Relaxed structures from a DFT study of Cl on Te's site at the intrinsic stacking fault on (111) in ZnTe (F-43m)

They can include metastable forms and reference structures, such as a clean host or a free molecule. Learned potentials proposed many of the starting structures, and made any amorphous part.

A guest at one site (ClTe95Zn96, charge +1), relaxed in r2SCAN:
192
Lattice="12.9704 -7.4884 0 0 14.9769 0 0 0 28.2747" pbc="T T T"
Te 6.488 -3.747 2.621
Te 10.804 -3.741 2.62
Te -0.001 -0.001 2.621
Te 4.325 -0.001 2.622
Te 8.651 0 2.621
Te 2.162 3.746 2.622
Te 6.491 3.747 2.62
Te 10.807 3.742 2.621
Te -0.001 7.492 2.621
Te 4.325 7.492 2.621
Te 8.644 7.488 2.621
Te 2.162 11.227 2.62
Zn 12.964 -4.988 3.475
Zn 6.491 -1.251 3.487
Zn 10.812 -1.246 3.5
Zn 4.331 2.5 3.475
Zn 8.647 2.492 3.5
Zn 12.967 2.498 3.5
Zn 2.162 6.247 3.487
Zn 6.482 6.243 3.5
Zn 10.804 6.237 3.486
Zn 4.327 9.987 3.5
Zn 8.647 9.981 3.5
Zn 2.162 13.721 3.475
Te 6.499 -1.256 6.144
Te 10.795 6.232 6.143
Te 2.162 6.257 6.144
Te 12.935 -4.972 6.153
Te 10.812 -1.246 6.157
Te 4.359 2.517 6.153
Te 8.647 2.493 6.157
Te 12.967 2.498 6.157
Te 6.482 6.242 6.157
Te 4.327 9.987 6.157
Te 8.647 9.981 6.157
Te 2.162 13.688 6.153
Zn 2.162 1.248 6.604
Zn 4.358 -2.501 7.035
Zn 8.659 -2.503 7.04
Zn 6.507 1.221 7.035
Zn 10.809 1.248 7.046
Zn 0.013 5.025 7.035
Zn 4.311 5.025 7.035
Zn 8.636 4.986 7.04
Zn 12.936 4.988 7.035
Zn 2.162 8.75 7.04
Zn 6.485 8.737 7.046
Zn 10.787 8.709 7.035
Te 10.852 -6.227 9.681
Te 4.29 -2.465 9.682
Te 8.638 -2.491 9.685
Te 10.809 1.248 9.692
Te 6.442 1.262 9.682
Te 0.01 4.948 9.681
Te 4.314 4.948 9.681
Te 8.656 4.998 9.685
Te 2.162 8.726 9.685
Te 6.485 8.737 9.692
Te 0.033 12.511 9.681
Cl 2.162 1.248 9.916
Zn 6.471 -3.731 10.582
Zn 10.792 -3.734 10.592
Zn 4.34 -0.009 10.633
Zn 8.628 0.006 10.582
Zn 2.162 3.765 10.634
Zn 6.502 3.754 10.592
Zn 10.823 3.758 10.582
Zn 0.004 7.469 10.582
Zn 4.319 7.469 10.582
Zn 8.666 7.495 10.582
Zn 12.951 7.477 10.634
Zn 2.162 11.213 10.592
Te 6.481 -3.742 13.23
Te 10.802 -3.741 13.235
Te 8.643 0.003 13.229
Te 6.491 3.748 13.235
Te 10.813 3.747 13.23
Te 0 7.483 13.23
Te 4.324 7.483 13.229
Te 8.651 7.491 13.23
Te 2.162 11.226 13.235
Te 0.015 0.009 13.251
Te 4.309 0.008 13.25
Te 2.162 3.727 13.25
Zn 10.801 -6.233 14.134
Zn 8.639 -2.491 14.133
Zn 12.96 -2.493 14.134
Zn 10.808 1.248 14.127
Zn 6.493 1.256 14.134
Zn 4.334 4.995 14.134
Zn 8.655 4.997 14.133
Zn 2.162 8.727 14.133
Zn 6.485 8.737 14.127
Zn 0.003 12.47 14.134
Zn 4.32 12.47 14.134
Zn 2.162 1.248 14.172
Te 10.81 -6.241 16.779
Te 4.324 -2.495 16.779
Te 8.647 -2.496 16.778
Te 2.162 1.248 16.803
Te 6.485 1.248 16.779
Te 10.809 1.248 16.775
Te 0.001 4.992 16.779
Te 4.323 4.992 16.779
Te 8.648 4.993 16.778
Te 2.162 8.736 16.778
Te 6.485 8.737 16.775
Te 0 12.482 16.779
Zn 6.486 -3.745 17.668
Zn 10.809 -3.744 17.669
Zn 4.33 -0.003 17.677
Zn 8.649 0 17.668
Zn 6.486 3.745 17.669
Zn 10.808 3.743 17.668
Zn 2.162 3.751 17.677
Zn 0 7.49 17.668
Zn 4.325 7.49 17.668
Zn 8.646 7.489 17.668
Zn 12.965 7.485 17.677
Zn 2.162 11.232 17.669
Te 6.486 -3.744 20.309
Te 10.809 -3.744 20.309
Te -0.001 -0.001 20.315
Te 4.325 -0.001 20.315
Te 8.647 0 20.309
Te 2.162 3.746 20.315
Te 6.486 3.744 20.309
Te 10.809 3.744 20.309
Te 0 7.489 20.309
Te 4.324 7.489 20.309
Te 8.647 7.489 20.309
Te 2.162 11.233 20.309
Zn 8.647 -4.992 21.191
Zn 2.162 -1.25 21.193
Zn 6.488 -1.249 21.193
Zn 10.809 -1.248 21.191
Zn -0.001 2.497 21.193
Zn 4.325 2.497 21.193
Zn 8.647 2.496 21.191
Zn 2.162 6.243 21.193
Zn 6.485 6.241 21.191
Zn 10.807 6.239 21.193
Zn 0 9.985 21.191
Zn 4.324 9.985 21.191
Te 8.648 -4.992 23.837
Te 2.162 -1.249 23.839
Te 6.486 -1.248 23.839
Te 10.809 -1.248 23.837
Te 0 2.497 23.839
Te 4.324 2.497 23.839
Te 8.647 2.496 23.837
Te 2.162 6.241 23.839
Te 6.485 6.24 23.837
Te 10.808 6.24 23.839
Te 0 9.985 23.837
Te 4.324 9.985 23.837
Zn 10.808 -6.241 24.716
Zn 4.324 -2.496 24.716
Zn 8.648 -2.497 24.716
Zn 2.162 1.248 24.715
Zn 6.486 1.248 24.716
Zn 10.809 1.248 24.714
Zn 0 4.993 24.716
Zn 4.324 4.993 24.716
Zn 8.646 4.992 24.716
Zn 2.162 8.738 24.716
Zn 6.486 8.737 24.714
Zn 0 12.481 24.716
Te 10.808 -6.241 27.368
Te 4.325 -2.497 27.368
Te 8.647 -2.496 27.366
Te 2.162 1.248 27.366
Te 6.486 1.248 27.368
Te 10.809 1.248 27.364
Te 0 4.993 27.368
Te 4.324 4.993 27.368
Te 8.647 4.992 27.366
Te 2.162 8.737 27.366
Te 6.485 8.737 27.364
Te -0.001 12.48 27.368
Zn 6.487 -3.746 28.241
Zn 10.809 -3.744 28.239
Zn 0 0 28.238
Zn 4.324 0 28.238
Zn 8.649 0 28.241
Zn 2.162 3.744 28.238
Zn 6.486 3.745 28.239
Zn 10.808 3.743 28.241
Zn 0 7.49 28.241
Zn 4.325 7.49 28.241
Zn 8.645 7.488 28.241
Zn 2.162 11.233 28.239

A guest at one site (ClTe95Zn96, charge +1), relaxed in r2SCAN:
192
Lattice="12.9704 -7.4884 0 0 14.9769 0 0 0 28.2747" pbc="T T T"
Te 6.495 -3.74 2.624
Te 10.829 -3.745 2.643
Te 0.008 0.007 2.635
Te 4.331 0.006 2.633
Te 8.657 0.004 2.624
Te 6.489 3.749 2.632
Te 10.815 3.749 2.62
Te 2.168 3.752 2.633
Te 0.007 7.499 2.624
Te 4.329 7.499 2.624
Te 8.651 7.495 2.62
Te 2.169 11.255 2.643
Zn 8.656 -4.987 3.498
Zn 2.169 -1.224 3.524
Zn 6.497 -1.245 3.496
Zn 10.819 -1.242 3.499
Zn 0.022 2.495 3.524
Zn 4.326 2.5 3.501
Zn 8.655 2.5 3.495
Zn 6.491 6.249 3.495
Zn 10.81 6.244 3.486
Zn 2.168 6.253 3.496
Zn 0.007 9.994 3.498
Zn 4.332 9.995 3.499
Te 10.803 6.24 6.143
Te 8.657 -4.986 6.154
Te 2.172 -1.224 6.204
Te 6.499 -1.247 6.152
Te 10.818 -1.241 6.155
Te 0.023 2.497 6.204
Te 4.354 2.516 6.172
Te 8.664 2.502 6.15
Te 2.167 6.255 6.152
Te 6.497 6.256 6.15
Te 0.008 9.994 6.154
Te 4.332 9.993 6.155
Zn 4.344 -2.495 7.029
Zn 8.662 -2.491 7.034
Zn 6.516 1.245 7.019
Zn 2.21 1.278 7.002
Zn 10.82 1.254 7.038
Zn 0.009 5.014 7.029
Zn 4.334 5.025 7.019
Zn 8.643 4.993 7.035
Zn 12.958 5.003 7.007
Zn 6.493 8.748 7.038
Zn 10.809 8.725 7.007
Zn 2.171 8.751 7.034
Cl 2.366 1.369 9.62
Te 10.78 -6.21 9.668
Te 4.292 -2.458 9.679
Te 8.643 -2.495 9.684
Te 10.813 1.225 9.687
Te 6.492 1.275 9.667
Te 0.015 4.95 9.679
Te 4.348 4.989 9.667
Te 8.659 5.002 9.684
Te 2.159 8.737 9.684
Te 6.465 8.755 9.687
Te 0.01 12.445 9.668
Zn 6.471 -3.718 10.585
Zn 10.8 -3.72 10.61
Zn 4.378 0.02 10.565
Zn 8.641 -0.006 10.585
Zn 10.797 3.715 10.585
Zn 2.204 3.786 10.565
Zn 6.509 3.76 10.589
Zn 0.013 7.467 10.585
Zn 4.313 7.491 10.585
Zn 8.614 7.497 10.585
Zn 2.176 11.217 10.61
Zn 12.593 7.273 10.734
Te 10.797 -3.744 13.245
Te 4.3 0.012 13.198
Te 8.636 -0.001 13.231
Te 12.965 -0.007 13.232
Te 2.158 3.722 13.198
Te 6.486 3.747 13.231
Te 10.801 3.737 13.233
Te 4.315 7.483 13.231
Te 8.635 7.489 13.233
Te 2.154 11.226 13.245
Te 6.475 11.235 13.232
Te 12.962 7.486 13.278
Zn 8.631 -2.492 14.139
Zn 12.965 -2.5 14.123
Zn 10.8 1.24 14.135
Zn 2.177 1.26 14.143
Zn 6.477 1.253 14.121
Zn 4.321 4.987 14.121
Zn 8.645 4.994 14.139
Zn 2.156 8.724 14.139
Zn 6.471 8.737 14.135
Zn 4.315 12.482 14.123
Zn 12.959 4.964 14.152
Zn 10.776 8.744 14.152
Te 4.318 -2.49 16.771
Te 8.641 -2.497 16.783
Te 2.152 1.245 16.779
Te 6.475 1.246 16.769
Te 10.802 1.244 16.78
Te 0 4.989 16.771
Te 4.314 4.989 16.769
Te 8.641 4.991 16.783
Te 12.962 4.987 16.791
Te 2.156 8.736 16.783
Te 6.476 8.737 16.78
Te 10.798 8.736 16.791
Zn 10.806 -3.74 17.672
Zn 4.32 -0.001 17.673
Zn 8.638 0 17.67
Zn 12.965 -0.003 17.67
Zn 2.157 3.746 17.673
Zn 6.476 3.742 17.665
Zn 10.798 3.738 17.678
Zn 4.317 7.485 17.67
Zn 8.634 7.486 17.678
Zn 12.959 7.484 17.676
Zn 2.162 11.232 17.672
Zn 6.478 11.234 17.67
Te 12.968 -7.487 20.314
Te 6.481 -3.743 20.311
Te 10.807 -3.741 20.311
Te 4.32 0.001 20.312
Te 8.642 0.002 20.311
Te 12.967 -0.001 20.311
Te 2.159 3.745 20.312
Te 6.481 3.744 20.306
Te 10.805 3.744 20.316
Te 4.32 7.487 20.31
Te 8.643 7.489 20.316
Te 2.161 11.234 20.311
Zn 8.644 -4.989 21.194
Zn 12.968 -4.99 21.197
Zn 2.16 -1.248 21.197
Zn 6.483 -1.248 21.197
Zn 10.805 -1.245 21.195
Zn 4.322 2.498 21.196
Zn 8.641 2.497 21.196
Zn 2.159 6.242 21.198
Zn 6.481 6.239 21.196
Zn 10.805 6.241 21.198
Zn -0.001 9.985 21.194
Zn 4.321 9.984 21.195
Te 8.648 -4.989 23.841
Te 2.163 -1.245 23.842
Te 6.487 -1.246 23.844
Te 10.809 -1.245 23.841
Te 0.001 2.5 23.842
Te 4.324 2.499 23.842
Te 8.645 2.498 23.841
Te 2.162 6.245 23.844
Te 6.484 6.242 23.841
Te 10.809 6.243 23.844
Te 0.001 9.988 23.841
Te 4.324 9.988 23.841
Zn 10.81 -6.237 24.723
Zn 4.325 -2.493 24.723
Zn 8.65 -2.495 24.725
Zn 2.163 1.251 24.722
Zn 6.485 1.25 24.723
Zn 10.809 1.252 24.718
Zn 0.001 4.996 24.723
Zn 4.323 4.995 24.723
Zn 8.646 4.994 24.721
Zn 2.162 8.743 24.725
Zn 6.486 8.739 24.718
Zn 0.002 12.484 24.723
Te 10.814 -6.236 27.374
Te 4.328 -2.491 27.374
Te 8.657 -2.495 27.376
Te 2.166 1.253 27.373
Te 6.488 1.251 27.374
Te 10.812 1.253 27.367
Te 0.005 4.998 27.374
Te 4.325 4.997 27.374
Te 8.648 4.995 27.371
Te 2.165 8.749 27.376
Te 6.488 8.741 27.367
Te 0.004 12.487 27.374
Zn 6.492 -3.74 28.245
Zn 8.652 0.003 28.245
Zn 10.812 3.749 28.242
Zn 0.004 7.496 28.245
Zn 4.327 7.496 28.245
Zn 8.65 7.493 28.242
Zn 10.82 -3.743 28.259
Zn 0.006 0.006 28.25
Zn 4.326 0.005 28.25
Zn 2.165 3.748 28.25
Zn 6.486 3.748 28.25
Zn 2.166 11.245 28.259

A guest at one site (ClTe95Zn96, charge +1), relaxed in r2SCAN:
192
Lattice="12.9704 -7.4884 0 0 14.9769 0 0 0 28.2747" pbc="T T T"
Te 12.961 -7.483 2.637
Te 10.803 -3.741 2.635
Te 4.314 0.006 2.639
Te 8.64 0.006 2.623
Te 12.963 0.009 2.628
Te 6.463 3.742 2.647
Te 10.797 3.748 2.627
Te 2.153 3.75 2.637
Te 4.315 7.497 2.627
Te 8.635 7.491 2.628
Te 6.477 11.236 2.623
Te 2.152 11.253 2.647
Zn 12.965 -4.989 3.505
Zn 2.152 -1.225 3.528
Zn 6.482 -1.246 3.49
Zn 10.801 -1.24 3.499
Zn 4.299 2.493 3.528
Zn 8.636 2.5 3.502
Zn 12.96 2.505 3.503
Zn 6.473 6.245 3.503
Zn 10.795 6.242 3.5
Zn 2.153 6.252 3.5
Zn 4.315 9.993 3.502
Zn 8.637 9.987 3.499
Te 6.489 -1.25 6.147
Te 12.938 -4.974 6.176
Te 2.15 -1.226 6.208
Te 10.795 -1.234 6.154
Te 4.298 2.496 6.208
Te 8.635 2.501 6.158
Te 12.959 2.504 6.158
Te 6.473 6.246 6.158
Te 10.793 6.24 6.155
Te 2.154 6.254 6.155
Te 4.313 9.993 6.158
Te 8.628 9.989 6.154
Zn 4.334 -2.487 7.011
Zn 8.649 -2.497 7.039
Zn 12.959 -2.465 7.022
Zn 6.483 1.235 7.011
Zn 2.113 1.277 7.006
Zn 10.799 1.258 7.041
Zn 4.313 5.013 7.033
Zn 8.631 4.996 7.038
Zn 12.947 4.992 7.033
Zn 2.151 8.749 7.038
Zn 6.472 8.741 7.041
Zn 10.776 8.732 7.022
Cl 1.956 1.367 9.624
Te 10.8 -6.215 9.671
Te 8.633 -2.488 9.688
Te 12.944 -2.501 9.671
Te 6.511 1.277 9.672
Te 10.827 1.266 9.691
Te 4.307 4.949 9.683
Te 8.649 4.992 9.687
Te 2.163 8.735 9.687
Te 6.479 8.712 9.691
Te 4.311 12.444 9.672
Te 0.03 12.517 9.683
Zn 10.784 -3.73 10.592
Zn 8.678 0.007 10.589
Zn 2.118 3.784 10.569
Zn 6.493 3.767 10.614
Zn 10.821 3.769 10.589
Zn 0.008 7.489 10.588
Zn 4.309 7.466 10.588
Zn 8.651 7.481 10.588
Zn 12.914 7.507 10.569
Zn 2.146 11.215 10.613
Zn 6.495 11.202 10.589
Zn 4.698 -0.216 10.737
Te 10.806 -3.743 13.235
Te 0.021 0.011 13.202
Te 8.657 -0.001 13.237
Te 2.163 3.721 13.202
Te 6.494 3.743 13.249
Te 10.817 3.746 13.236
Te 0.007 7.482 13.235
Te 4.326 7.481 13.236
Te 8.656 7.486 13.235
Te 2.167 11.225 13.249
Te 6.491 11.224 13.237
Te 4.33 -0.004 13.281
Zn 10.814 -6.237 14.125
Zn 8.647 -2.496 14.143
Zn 10.82 1.247 14.138
Zn 2.144 1.259 14.147
Zn 0 4.986 14.125
Zn 4.326 4.987 14.127
Zn 8.66 4.996 14.142
Zn 2.166 8.723 14.142
Zn 6.491 8.727 14.138
Zn 0.006 12.481 14.127
Zn 6.515 1.254 14.155
Zn 4.333 12.451 14.155
Te 10.817 -6.244 16.772
Te 8.651 -2.498 16.787
Te 2.169 1.244 16.783
Te 6.494 1.246 16.795
Te 10.816 1.247 16.784
Te 0.008 4.987 16.772
Te 4.322 4.987 16.774
Te 8.651 4.991 16.786
Te 2.166 8.734 16.786
Te 6.49 8.731 16.784
Te 0.004 12.485 16.774
Te 4.33 12.474 16.795
Zn 10.816 -3.748 17.668
Zn 0.002 -0.002 17.677
Zn 4.334 -0.005 17.68
Zn 8.658 -0.003 17.681
Zn 2.165 3.744 17.677
Zn 6.486 3.747 17.676
Zn 10.814 3.744 17.674
Zn 0.005 7.483 17.673
Zn 4.327 7.484 17.674
Zn 8.654 7.487 17.673
Zn 2.16 11.231 17.676
Zn 6.494 11.225 17.681
Te 6.487 -3.746 20.32
Te 10.811 -3.745 20.31
Te 0.001 0 20.316
Te 4.324 0 20.318
Te 8.649 -0.001 20.32
Te 2.162 3.744 20.316
Te 6.485 3.746 20.315
Te 10.811 3.744 20.315
Te 0.001 7.486 20.314
Te 4.325 7.487 20.315
Te 8.65 7.489 20.314
Te 2.161 11.232 20.315
Zn 8.651 -4.993 21.199
Zn 10.811 -1.251 21.199
Zn 2.161 -1.249 21.2
Zn 6.487 -1.249 21.202
Zn 0 2.497 21.2
Zn 4.324 2.497 21.2
Zn 8.648 2.498 21.198
Zn 2.163 6.241 21.201
Zn 6.487 6.242 21.199
Zn 10.809 6.24 21.201
Zn 0 9.982 21.199
Zn 4.323 9.984 21.198
Te 8.647 -4.991 23.845
Te 12.968 -4.991 23.846
Te 2.159 -1.246 23.846
Te 6.483 -1.247 23.848
Te 10.808 -1.248 23.845
Te 4.32 2.498 23.846
Te 8.643 2.498 23.844
Te 12.968 2.498 23.845
Te 2.16 6.244 23.848
Te 6.483 6.242 23.845
Te 10.805 6.241 23.848
Te 4.32 9.987 23.844
Zn 10.807 -6.24 24.727
Zn 4.32 -2.494 24.726
Zn 8.646 -2.495 24.725
Zn 10.806 1.249 24.722
Zn 2.159 1.25 24.725
Zn 6.482 1.25 24.726
Zn -0.001 4.994 24.727
Zn 4.321 4.995 24.726
Zn 8.642 4.993 24.728
Zn 12.967 4.994 24.726
Zn 2.159 8.741 24.728
Zn 6.483 8.739 24.722
Te 10.804 -6.238 27.378
Te 4.317 -2.491 27.377
Te 8.644 -2.494 27.375
Te 12.966 -2.493 27.378
Te 2.155 1.252 27.377
Te 6.477 1.251 27.377
Te 10.803 1.252 27.371
Te 4.317 4.996 27.378
Te 8.635 4.992 27.38
Te 12.964 4.996 27.378
Te 2.156 8.747 27.38
Te 6.48 8.74 27.371
Zn 6.48 -3.741 28.245
Zn 8.642 0.003 28.245
Zn 12.965 0.006 28.249
Zn 10.8 3.747 28.249
Zn 4.317 7.495 28.249
Zn 8.64 7.49 28.249
Zn 12.966 -7.485 28.254
Zn 10.806 -3.742 28.254
Zn 4.315 0.005 28.254
Zn 2.157 3.747 28.254
Zn 6.472 3.744 28.262
Zn 2.155 11.244 28.262

A guest at one site (ClTe95Zn96, charge +1), relaxed in r2SCAN:
192
Lattice="12.9704 -7.4884 0 0 14.9769 0 0 0 28.2747" pbc="T T T"
Te 10.818 -3.786 2.621
Te 6.477 -3.739 2.626
Te 4.281 0.014 2.621
Te 8.647 0.001 2.631
Te 2.152 3.702 2.621
Te 6.494 3.75 2.626
Te 10.841 3.775 2.621
Te 0 7.479 2.626
Te 4.324 7.489 2.631
Te 8.689 7.502 2.621
Te 2.13 11.263 2.621
Cl 0 0 2.854
Zn 8.631 -4.983 3.527
Zn 10.812 -1.266 3.517
Zn 6.468 -1.241 3.517
Zn 4.339 2.506 3.527
Zn 8.661 2.509 3.517
Zn 2.158 6.223 3.517
Zn 6.503 6.247 3.517
Zn 0 9.967 3.527
Zn 4.309 9.997 3.517
Zn 2.179 -1.258 3.566
Zn 0 2.519 3.566
Zn 10.791 6.23 3.566
Te 8.64 -4.988 6.162
Te 10.807 -1.255 6.156
Te 2.141 -1.235 6.176
Te 6.48 -1.242 6.156
Te 0 2.473 6.176
Te 4.33 2.501 6.162
Te 8.654 2.499 6.156
Te 2.164 6.234 6.156
Te 6.491 6.247 6.156
Te 10.83 6.253 6.176
Te 0 9.978 6.162
Te 4.316 9.987 6.156
Zn 4.325 -2.496 7.041
Zn 8.641 -2.491 7.049
Zn 10.808 1.242 7.049
Zn 6.492 1.252 7.049
Zn 0 4.995 7.041
Zn 4.329 4.998 7.049
Zn 8.646 4.992 7.041
Zn 2.163 8.73 7.049
Zn 6.478 8.74 7.049
Zn 10.79 -6.229 7.068
Zn 2.181 1.26 7.068
Zn 0 12.46 7.068
Te 10.806 -6.238 9.698
Te 4.319 -2.493 9.681
Te 8.644 -2.494 9.687
Te 10.809 1.246 9.687
Te 2.164 1.25 9.699
Te 6.488 1.25 9.687
Te 0 4.988 9.681
Te 4.326 4.995 9.687
Te 8.651 4.996 9.681
Te 2.162 8.734 9.687
Te 6.482 8.739 9.687
Te 0 12.479 9.699
Zn 6.482 -3.741 10.576
Zn 10.806 -3.738 10.581
Zn 0 0.001 10.583
Zn 4.329 0 10.581
Zn 8.647 0.001 10.581
Zn 6.489 3.747 10.576
Zn 10.805 3.74 10.581
Zn 2.164 3.75 10.581
Zn 0 7.485 10.576
Zn 4.324 7.489 10.581
Zn 8.641 7.489 10.581
Zn 2.165 11.229 10.581
Te 6.484 -3.743 13.227
Te 10.808 -3.742 13.231
Te 0 0.001 13.233
Te 4.324 0 13.231
Te 8.647 0.001 13.231
Te 2.162 3.746 13.231
Te 6.486 3.746 13.227
Te 10.808 3.744 13.231
Te 0 7.488 13.227
Te 4.323 7.489 13.231
Te 8.646 7.489 13.231
Te 2.163 11.233 13.231
Zn 10.807 -6.239 14.121
Zn 4.324 -2.496 14.123
Zn 8.645 -2.495 14.121
Zn 2.163 1.249 14.121
Zn 6.486 1.25 14.121
Zn 10.809 1.247 14.121
Zn 0 4.993 14.123
Zn 4.325 4.993 14.121
Zn 8.646 4.993 14.123
Zn 2.161 8.736 14.121
Zn 6.484 8.738 14.121
Zn 0 12.48 14.121
Te 10.808 -6.239 16.775
Te 4.324 -2.495 16.776
Te 8.647 -2.496 16.775
Te 2.162 1.249 16.775
Te 6.485 1.249 16.775
Te 10.809 1.249 16.775
Te 0 4.993 16.776
Te 4.324 4.993 16.775
Te 8.647 4.993 16.776
Te 2.161 8.737 16.775
Te 6.485 8.738 16.775
Te 0 12.481 16.775
Zn 6.485 -3.743 17.657
Zn 10.809 -3.743 17.657
Zn 0 0.001 17.655
Zn 4.324 0.001 17.657
Zn 8.647 0.001 17.656
Zn 2.162 3.745 17.657
Zn 6.485 3.745 17.657
Zn 10.809 3.745 17.657
Zn 0 7.489 17.658
Zn 4.324 7.489 17.656
Zn 8.647 7.489 17.657
Zn 2.162 11.233 17.657
Te 6.485 -3.743 20.306
Te 10.809 -3.743 20.307
Te 0 0.001 20.305
Te 4.324 0 20.307
Te 8.647 0.001 20.304
Te 2.162 3.746 20.307
Te 6.486 3.745 20.306
Te 10.808 3.745 20.307
Te 0 7.489 20.306
Te 4.324 7.489 20.304
Te 8.646 7.489 20.307
Te 2.162 11.233 20.307
Zn 8.647 -4.991 21.178
Zn 2.162 -1.247 21.177
Zn 6.487 -1.247 21.181
Zn 10.808 -1.246 21.181
Zn 0 2.497 21.177
Zn 4.324 2.497 21.178
Zn 8.646 2.495 21.181
Zn 2.163 6.243 21.181
Zn 6.484 6.241 21.181
Zn 10.809 6.241 21.177
Zn 0 9.985 21.178
Zn 4.324 9.984 21.181
Te 8.642 -4.989 23.834
Te 2.163 -1.248 23.835
Te 6.489 -1.248 23.835
Te 10.807 -1.244 23.835
Te 0 2.499 23.835
Te 4.329 2.5 23.834
Te 8.645 2.494 23.835
Te 2.163 6.244 23.835
Te 6.482 6.241 23.835
Te 10.807 6.24 23.835
Te 0 9.979 23.834
Te 4.326 9.983 23.835
Zn 10.802 -6.235 24.689
Zn 4.329 -2.498 24.701
Zn 8.65 -2.493 24.715
Zn 6.486 1.245 24.714
Zn 2.169 1.253 24.689
Zn 10.805 1.251 24.714
Zn 0 4.999 24.701
Zn 4.32 4.995 24.714
Zn 8.642 4.99 24.701
Zn 2.165 8.739 24.714
Zn 6.485 8.734 24.715
Zn 0 12.473 24.689
Te 10.773 -6.219 27.367
Te 4.337 -2.503 27.358
Te 8.65 -2.494 27.371
Te 6.485 1.245 27.371
Te 2.197 1.269 27.367
Te 10.806 1.251 27.371
Te 0 5.009 27.358
Te 4.32 4.994 27.371
Te 8.633 4.985 27.358
Te 2.165 8.739 27.371
Te 6.485 8.734 27.371
Te 0 12.441 27.367
Zn 0 0.001 27.819
Zn 10.822 -3.711 28.249
Zn 4.345 -0.026 28.249
Zn 10.774 3.74 28.249
Zn 2.149 3.777 28.249
Zn 8.625 7.462 28.249
Zn 2.196 11.228 28.249
Zn 6.497 -3.75 28.255
Zn 8.647 0.001 28.259
Zn 6.474 3.738 28.255
Zn 0 7.503 28.255
Zn 4.324 7.489 28.259
